Relaxed crystal structures

CoAl4 (Cmmm), relaxed in MS2:
{"group": "Cmmm", "cell": {"a": 3.996, "b": 8.895, "c": 4.221}, "sites": [["Co", "2a", 0, 0, 0], ["Al", "4i", 0, 0.3521, 0], ["Al", "4j", 0, 0.1423, 0.5]]}
